Relaxed surfaces of Li11S16Sb3TaRb (P21)

Miller indices refer to the conventional cell with roughly a = 7.9 Å, b = 6.4 Å, c = 29.1 Å, beta = 94.0°. A slab's termination, or an adsorbate's site, needn't be the most stable one. Unless it was free, the lattice is the bulk crystal's, which may come from another functional.

A (211) slab (88 Li, 8 Rb, 128 S, 24 Sb and 8 Ta atoms), relaxed in r2SCAN+rVV10 with the first 120 atoms held:
256
Lattice="15.0437 0 0 4.4002 29.4794 0 0 0 30.9678" pbc="T T F"
Li 2.488 6.602 12.346
Li 9.98 6.586 12.287
Li 15.398 25.824 12.268
S 8.51 17.401 12.573
S 15.917 17.488 12.891
S 7.235 27.827 13.005
S 9.302 8.779 13.08
S 4.366 18.71 13.096
S 12.018 18.836 13.057
Li 5.169 20.997 13.12
Sb 12.683 21.069 13.089
S 14.712 28.012 13.069
Li 7.282 1.935 13.24
Li 14.773 1.944 13.188
S 1.848 8.793 13.188
S 18.505 29.082 13.162
S 5.5 9.842 13.335
S 13.059 10.25 13.337
Ta 13.82 12.405 13.339
Li 2.698 12.876 13.338
Li 8.887 22.063 13.251
S 11.048 29.063 13.266
Sb 3.515 2.97 13.384
Li 10.994 3.073 13.431
Li 6.245 12.158 13.37
Li 16.487 22.007 13.381
Rb 9.801 14.591 13.995
Rb 5.884 16.083 13.999
S 8.263 24.289 14.033
Li 13.91 17.896 14.095
S 15.855 24.252 14.139
S 2.836 5.065 14.175
S 10.314 5.252 14.244
S 14.104 6.341 14.324
Li 14.71 8.717 14.328
Ta 17.526 18.335 14.28
Li 9.914 18.567 14.336
S 4.464 25.326 14.303
S 12.037 25.523 14.314
Li 5.149 27.65 14.285
Sb 12.716 27.762 14.278
S 6.649 6.303 14.431
Li 8.926 28.794 14.436
Li 7.276 8.662 14.453
Li 16.481 28.786 14.487
Sb 3.521 9.66 14.589
Li 11.009 9.73 14.575
S 3.859 1.53 15.202
S 16.856 20.339 15.152
S 9.257 20.734 15.224
S 11.446 1.51 15.306
S 13.035 21.796 15.295
Li 13.728 24.129 15.325
Li 0.744 4.898 15.449
Sb 8.314 5.002 15.446
S 2.909 11.758 15.399
S 5.576 21.81 15.406
Li 6.241 24.146 15.381
S 15.111 2.566 15.477
S 7.636 2.761 15.484
S 10.319 11.859 15.506
S 14.193 13.121 15.48
S 6.99 13.254 15.535
Sb 17.514 25.154 15.53
Li 4.534 6.009 15.6
Li 9.952 25.248 15.58
Li 12.087 6.025 15.658
S 3.064 16.824 15.885
S 10.471 16.911 16.203
S 16.833 27.25 16.318
S 3.856 8.203 16.392
S 13.964 18.133 16.408
S 6.572 18.26 16.369
Li 14.767 20.42 16.432
Sb 7.238 20.493 16.402
S 9.267 27.435 16.381
Li 9.327 1.367 16.501
S 11.446 8.216 16.501
S 13.059 28.505 16.475
Li 1.836 1.359 16.553
S 15.098 9.266 16.648
S 7.613 9.673 16.65
Li 3.441 21.486 16.564
S 5.603 28.486 16.578
Sb 13.113 2.394 16.697
Li 5.548 2.496 16.744
Li 15.843 11.581 16.683
Ta 8.374 11.829 16.651
Li 12.296 12.299 16.651
Li 11.042 21.43 16.693
Rb 4.355 14.015 17.308
Rb 15.482 15.506 17.312
S 17.861 23.713 17.346
Li 8.464 17.32 17.407
S 12.434 4.489 17.487
S 10.41 23.676 17.451
S 4.869 4.675 17.556
S 8.658 5.764 17.637
Li 9.264 8.141 17.641
Ta 12.08 17.758 17.593
Li 4.469 17.99 17.648
S 14.062 24.75 17.615
S 6.591 24.947 17.627
Li 14.747 27.073 17.597
Sb 7.271 27.185 17.59
S 1.203 5.727 17.744
Li 18.524 28.218 17.749
Li 1.83 8.086 17.765
Li 11.036 28.21 17.8
Sb 13.119 9.083 17.902
Li 5.563 9.153 17.888
S 13.457 0.953 18.515
S 11.41 19.762 18.465
S 3.811 20.157 18.537
S 6 0.933 18.618
S 7.589 21.22 18.607
Li 8.282 23.552 18.638
S 12.507 11.181 18.711
S 15.174 21.233 18.718
Li 15.839 23.569 18.694
S 6.865 3.138 8.649
S 10.663 3.686 8.634
S 4.35 23.086 8.556
S 5.93 12.868 8.65
S 2.449 13.895 8.836
Li 5.721 10.531 8.868
S 15.746 23.473 9.181
S 9.259 18.939 9.336
Li 4.193 25.689 9.32
Li 6.127 5.538 9.428
Li 10.619 5.925 9.429
S 17.28 19.846 9.432
S 4.753 28.21 9.517
Sb 17.586 22.169 9.697
S 11.938 0.147 9.947
S 3.532 10.495 9.914
Ta 4.024 12.75 9.872
S 5.944 17.595 9.939
Sb 8.748 3.579 9.951
S 7.078 8.968 10.002
S 10.701 10.334 9.956
Li 5.23 2.347 10.094
Li 12.171 2.509 10.088
Li 13.856 22.671 10.196
S 3.148 1.196 10.253
Li 2.556 4.825 10.343
Li 9.383 21.007 10.396
Li 5.642 22.422 10.492
S 8.327 5.797 10.635
Rb 15.353 15.186 10.639
S 4.314 6.322 10.71
Li 6.751 13.563 10.716
Rb 11.134 16.78 10.667
Li 4.115 18.907 10.657
S 15.664 6.141 10.822
S 9.505 25.942 10.808
S 17.248 26.061 10.844
Ta 7.637 18.682 10.887
S 5.933 24.747 10.912
Sb 17.973 28.294 10.947
S 12.056 6.833 11.093
Li 9.999 0.019 11.23
Li 4.85 8.661 11.184
Sb 8.73 10.074 11.177
Li 6.192 28.943 11.156
Li 1.657 10.306 11.337
Li 10.887 12.204 11.434
Li 16.025 19.41 11.415
S 2.023 2.396 11.486
Li 11.85 9.104 11.63
S 7.215 20.897 11.599
Li 9.454 28.128 11.694
S 9.186 2.177 11.804
S 10.964 22.118 11.813
S 14.654 21.319 11.868
S 8.383 12.3 11.961
S 4.62 13.585 11.99
S 3.355 22.311 11.956
S 13.16 3.347 12.103
Sb 13.81 5.618 12.108
S 5.55 3.136 12.246
Li 5.996 5.587 12.216
S 15.755 12.399 12.168
S 12.453 13.855 12.182
Li 10.68 24.45 12.168
Li 3.762 24.685 12.159
Sb 7.648 25.633 12.185
S 12.912 24.884 12.545
Li 10.23 4.259 18.704
S 8.73 12.661 18.702
S 9.671 1.933 18.806
S 2.299 2.171 18.779
Sb 2.891 4.48 18.838
S 16.55 12.551 18.775
S 5.13 11.327 18.899
Sb 12.07 24.603 18.88
Li 14.221 5.546 19.004
Li 6.632 5.395 19.061
Li 4.372 24.766 19.073
S 12.616 16.248 19.202
Li 10.189 10.948 19.29
S 5.062 16.36 19.312
Li 9.147 19.693 19.571
Li 13.006 21.177 19.612
S 8.791 17.402 19.704
S 11.252 26.624 19.714
S 18.862 27.011 19.733
Li 3.969 0.747 19.77
Li 15.233 2.014 19.812
S 13.442 7.726 19.777
S 9.819 8.754 19.789
Ta 3.055 11.182 19.807
S 16.511 17.659 19.815
Sb 16.871 19.99 19.789
S 15.19 27.719 19.804
S 7.61 27.902 19.782
Li 11.284 0.491 19.885
S 6.168 7.637 19.887
S 2.318 8.999 19.887
Sb 7.663 1.746 20.103
Li 14.271 17.525 20.238
Li 5.534 20.867 20.189
Ta 6.732 17.041 20.738
S 12.637 23.23 20.681
S 6.861 3.802 20.834
Li 3.904 7.44 20.776
Li 3.853 17.862 20.834
S 5.154 23.212 20.783
Li 13.093 27.803 20.82
S 14.599 4.068 20.944
S 8.8 23.54 20.95
S 16.376 24.335 20.872
S 3.095 5.15 21.005
Li 11.205 7.297 20.972
Rb 9.918 14.711 20.979
Li 8.643 25.973 21.039
Li 5.707 26.903 21.07
Sb 12.45 3.298 21.183
S 10.764 4.898 21.164
Sb 7.925 8.529 21.208
Rb 14.832 10.616 21.226
Sb 16.91 26.627 21.179
Li 5.67 11.687 21.255
S 5.92 18.924 21.714
Li 18.021 22.876 21.667
S 7.921 0.32 21.866
S 3.276 11.833 21.922
S 17.197 20.595 21.96
Li 10.772 23.51 21.994
S 12.129 1.285 22.117
Li 8.505 4.72 22.176
S 7.043 15.435 22.231
S 7.495 10.499 22.285
Sb 6.849 23.643 22.469
S 8.937 6.986 22.667
S 6.965 26.009 22.794

A (112) slab (66 Li, 6 Rb, 96 S, 18 Sb and 6 Ta atoms), relaxed in r2SCAN+rVV10 with the first 74 atoms held:
192
Lattice="10.1699 0 0 -3.661 31.1275 0 0 0 29.7643" pbc="T T F"
Li 5.406 9.852 12.234
Rb 7.304 16.028 12.236
Li 3.882 13.335 12.257
S 3.843 22.282 12.304
S 2.83 2.343 12.533
S 2.347 26.166 12.467
S 1.329 5.856 12.613
S 0.706 29.891 12.591
S -0.137 9.555 12.76
S 8.44 13.154 12.924
Li 7.296 19.867 13.326
Li 5.775 23.352 13.347
Sb 4.314 27.001 13.432
Li 0.484 13.62 13.468
Li 2.794 30.611 13.521
Li 4.871 3.22 13.641
Li 3.342 6.732 13.606
Sb 1.85 10.357 13.722
Rb 3.524 17.019 13.751
S 1.648 19.564 13.915
S 0.201 23.228 13.912
S -1.272 26.923 14.067
S -2.747 30.448 14.118
S 9.452 2.857 14.169
S 7.912 6.628 14.176
Li 2.284 21.89 14.155
Li 0.732 25.585 14.201
S 5.228 14.117 14.262
Sb -0.77 29.199 14.279
Li 1.37 1.7 14.377
Li -0.221 5.222 14.409
S 6.383 10.497 14.377
Li 8.351 9.022 14.477
Ta 6.979 12.694 14.582
S -1.646 17.989 14.553
S 5.315 25.317 14.719
S 6.842 21.752 14.796
S 3.809 28.832 14.801
S 5.997 1.419 14.925
S 4.371 5.127 15.049
S 2.836 8.657 14.998
S 1.417 12.193 15.09
Ta 0.277 18.766 15.52
Li -1.204 22.388 15.752
Li -2.812 26.185 15.831
Li 5.817 29.729 15.806
Sb 7.974 2.238 15.884
Li 6.461 5.846 15.974
Li 4.88 9.528 16.054
S 4.822 18.814 16.185
S 3.366 22.334 16.319
Li 6.999 17.94 16.374
S 1.758 25.832 16.352
S 0.228 29.583 16.366
S 2.389 2.158 16.521
S 1.435 17.078 16.525
Sb 5.334 21.071 16.464
S 0.913 5.686 16.568
S -0.729 9.2 16.624
S 7.988 13.064 16.602
Li 3.854 24.701 16.566
Li 2.267 28.188 16.597
Li 4.395 0.818 16.66
Sb 2.889 4.435 16.733
Li 1.378 8.062 16.874
Li -0.146 11.545 16.898
Rb 3.276 14.238 16.877
S -0.185 20.493 16.945
S -1.681 24.376 17.108
S 8.972 0.553 17.174
S 6.849 28.102 17.231
S 7.471 4.067 17.254
S 6.006 7.765 17.4
S 4.412 11.365 17.565
S 8.3 0.321 7.922
S 4.525 7.791 7.974
S 1.852 14.502 8.048
Sb -0.514 28.913 8.754
S 3.43 9.235 8.86
Li 2.971 22.383 8.928
Rb 7.71 19.063 8.965
Sb 6.921 12.359 9.102
S 5.453 21.418 9.137
S 3.51 24.71 9.102
Li 1.221 25.377 9.122
Li 0.081 0.687 9.237
S 1.551 8.519 9.25
S 4.861 1.14 9.391
S 3.002 4.526 9.43
Li 6.425 8.229 9.412
S 2.137 28.803 9.418
Li 3.539 14.61 9.643
S -0.954 16.168 9.631
Sb 3.141 30.999 9.584
S -0.665 12.419 9.724
Ta 0.494 14.491 9.8
Li 8.214 4.396 9.892
Li 3.393 6.804 9.908
S 2.429 19.814 9.931
S -0.594 26.838 9.905
Li 5.461 23.668 10.024
S 0.666 23.307 10.135
Li 3.821 26.784 10.053
S -2.029 30.195 10.108
S 8.283 6.768 10.29
S -0.219 2.898 10.39
Li 4.668 3.198 10.442
S 6.801 10.321 10.364
S 5.623 13.829 10.436
Li 1.043 10.61 10.497
Ta 4.341 20.516 10.885
Li 3.32 0.379 11.145
Sb 1.695 3.962 11.249
Li 2.66 24.085 11.23
Li 0.252 7.589 11.331
Li 1.035 27.871 11.423
S -1.376 20.574 11.621
S 5.651 27.51 11.567
S 7.925 -0.003 11.669
S 1.882 14.676 11.673
Li 0.871 19.809 11.704
S -2.81 24.151 11.687
S 6.508 3.904 11.778
S 4.932 7.435 11.845
Li 8.492 11.161 11.772
S 5.55 18.816 11.823
Sb -0.86 22.837 11.82
Li -2.237 26.51 11.784
S 3.149 10.947 11.867
Li 6.44 29.779 11.912
Sb 6.906 6.211 12.121
Li 8.384 2.294 12.157
Li 1.753 21.441 17.992
Sb 0.3 25.211 18.078
Li -1.233 28.847 18.213
Li 9.378 4.868 18.316
Li 2.874 18.252 18.257
Li 0.699 1.62 18.376
Sb 7.969 8.613 18.376
Li 6.527 12.409 18.535
S 4.457 16.385 18.6
S 7.829 17.646 18.609
S 6.686 21.154 18.709
Li 6.829 24.124 18.671
S 4.765 25.19 18.691
S 3.369 28.8 18.68
S 5.409 0.875 18.766
S 3.864 4.887 18.835
Rb -0.282 15.066 18.756
S 1.045 12.052 18.912
Sb 5.294 27.49 18.9
Li 6.012 3.182 19.024
S 2.376 8.49 19.02
Ta 2.896 10.763 19.142
Li 7.57 0.057 19.199
Li 1.387 6.212 19.234
Li -0.389 18.899 19.227
Li 4.551 7.352 19.303
S 1.24 23.471 19.333
S -1.77 30.885 19.265
S 9.093 6.936 19.622
S 3.277 20.513 19.618
Li 3.616 23.042 19.618
S -0.213 26.974 19.552
S 7.66 10.498 19.714
S 0.505 3.617 19.832
Ta 6.353 16.362 19.818
Li 5.417 19.301 20.02
S 7.036 14.247 20.194
S 1.477 17.506 20.245
Li 2.752 3.347 20.334
S 6.093 22.307 20.356
Li 1.687 28.392 20.354
Sb 3.758 0.626 20.535
Li -0.554 22.521 20.509
Li -2.235 26.228 20.708
Li 3.575 16.656 20.835
S -2.614 23.666 20.85
Li 7.305 6.026 21.019
Li 5.639 9.936 21.031
S 6.201 27.785 21.015
Li -3.214 30.143 20.972
S 7.008 3.728 21.124
S -0.381 20.364 21.098
S 8.773 0.464 21.21
S 5.792 7.681 21.23
S 3.631 11.197 21.203
Rb 0.229 9.793 21.446
Sb 1.826 19.564 21.464
Sb 9.112 2.76 21.642
S 5.693 17.497 21.677
S 0.598 29.855 21.808

A (10-2) slab (44 Li, 4 Rb, 64 S, 12 Sb and 4 Ta atoms), relaxed in r2SCAN+rVV10 with the first 48 atoms held:
128
Lattice="6.4001 0 0 0 32.162 0 0 0 30.1311" pbc="T T F"
Sb 1.048 24.205 12.321
S 5.101 24.239 12.339
Li 1.054 20.321 12.631
S 5.023 20.202 12.673
S 5.047 16.055 12.776
Li 1.079 16.31 12.938
S 4.932 12.321 13.185
S 1.478 8.167 13.264
Li 0.826 12.826 13.541
S 1.914 3.877 13.58
Sb 4.264 3.925 13.56
Rb 4.569 9.114 13.724
Li 4.257 0.007 13.886
S 1.821 0.036 14.016
Li 4.3 28.334 14.287
S 1.847 28.376 14.305
S 5.014 5.938 14.462
Li 1.09 5.978 14.487
S 1.826 24.382 14.525
Li 4.262 24.285 14.583
S 5.041 2.108 14.831
S 1.902 20.341 14.867
Sb 4.249 20.38 14.879
Li 1.093 2.141 15.044
Li 4.293 16.439 15.087
S 1.84 16.472 15.301
Sb 1.049 30.362 15.253
S 5.102 30.401 15.264
Li 1.062 26.458 15.548
Li 4.29 12.603 15.644
S 5.026 26.36 15.606
S 1.814 12.642 15.669
Li 1.1 22.408 15.844
S 5.047 22.366 15.826
S 5.021 18.544 16.115
Li 1.057 18.573 16.245
Rb 1.369 9.466 16.407
Li 4.027 5.754 16.59
Sb 1.064 14.655 16.571
S 5.114 14.704 16.552
S 1.732 6.259 16.946
S 4.678 10.413 16.868
Li 4.28 2.27 17.193
S 1.847 2.525 17.355
Li 4.254 30.421 17.5
S 1.823 30.54 17.458
S 1.901 26.503 17.793
Sb 4.248 26.537 17.81
S 5.306 2.173 8.077
Sb 1.179 2.28 8.142
S 1.982 20.005 8.154
S 1.909 16.222 8.323
Li 4.356 20.384 8.436
S 4.791 29.643 8.401
S 4.331 24.364 8.607
Li 0.706 29.669 8.651
Li 4.217 16.129 9.002
Rb 1.447 13.018 9.099
S 5.298 22.542 9.096
Li 3.402 8.016 9.165
Li 1.196 21.937 9.207
Li 0.112 24.79 9.187
S 5.238 18.306 9.34
Sb 1.209 18.155 9.365
S 4.729 13.864 9.763
S 2.026 9.765 9.965
S 2.061 6.136 10.103
Li 4.327 1.672 10.258
S 1.862 1.801 10.337
S 5.262 8.055 10.617
Sb 4.177 29.848 10.619
Li 4.064 25.736 10.666
S 1.804 29.925 10.679
S 1.601 25.955 10.862
Ta 1.094 8.023 11.018
Li 4.241 6.013 11.132
Li 1.174 4.011 11.285
Li 4.409 22.204 11.339
S 5.072 3.803 11.367
S 1.945 22.23 11.431
Li 4.35 18.126 11.627
S 1.9 18.257 11.623
S 4.965 31.863 11.567
Li 1.009 31.99 11.682
Ta 4.198 14.1 11.948
S 4.868 27.973 11.859
S 1.938 14.214 12.032
Li 0.941 28.079 12.018
S 5.138 4.366 18.099
Li 4.142 22.663 18.113
Ta 0.998 4.48 18.183
S 1.668 22.77 18.272
Li 4.209 18.752 18.449
S 5.1 0.324 18.508
Li 1.15 0.454 18.504
S 1.765 18.879 18.564
S 5.146 28.512 18.701
Li 4.374 14.57 18.846
S 1.872 14.777 18.764
Li 1.209 28.538 18.793
Li 1.041 12.567 18.999
Ta 4.294 10.558 19.113
S 4.801 24.787 19.269
S 2.062 10.525 19.514
S 5.004 20.817 19.452
Sb 0.977 20.894 19.513
Li 0.864 25.006 19.465
S 5.062 16.779 19.794
Li 1.127 16.908 19.873
S 5.261 12.444 20.028
S 5.226 8.815 20.166
S 1.529 4.716 20.368
S 2.038 0.274 20.791
Sb 4.41 0.426 20.766
Li 3.312 25.952 20.945
Li 4.396 28.805 20.924
Rb 4.647 5.562 21.032
Li 0.202 10.564 20.966
S 2.098 28.2 21.035
Li 1.017 2.451 21.13
Li 3.906 21.073 21.48
S 1.131 26.378 21.524
S 1.59 21.099 21.73
Li 1.156 30.358 21.695
S 5.109 2.358 21.808
Sb 4.379 16.3 21.989
S 5.182 30.737 21.978
S 2.106 16.407 22.054
